Relaxed surfaces of GeP2 (Pnma)

Miller indices refer to the conventional cell with roughly a = 10.4 Å, b = 3.5 Å, c = 14.5 Å. A slab's termination, or an adsorbate's site, needn't be the most stable one. Unless it was free, the lattice is the bulk crystal's, which may come from another functional.

A (001) slab (8 Ge and 16 P atoms), relaxed in r2SCAN:
24
Lattice="3.5008 0 0 0 10.5057 0 0 0 26.9839" pbc="T T F"
P 0.875 3.091 6.963
P 2.626 4.254 7.817
P 2.626 10.384 7.768
Ge 0.875 1.238 8.412
P 0.875 7.341 8.999
Ge 2.626 8.787 9.475
Ge 2.626 3.521 10.111
P 0.875 2.077 10.591
Ge 0.875 6.496 11.175
P 2.626 5.13 11.805
P 2.626 9.516 11.774
P 0.875 8.35 12.627
P 2.626 2.156 14.357
P 0.875 0.99 15.21
P 0.875 5.376 15.178
Ge 2.626 4.01 15.809
P 2.626 8.429 16.393
Ge 0.875 6.985 16.873
Ge 0.875 1.719 17.509
P 2.626 3.164 17.985
Ge 2.626 9.267 18.572
P 0.875 0.121 19.216
P 0.875 6.251 19.167
P 2.626 7.415 20.02
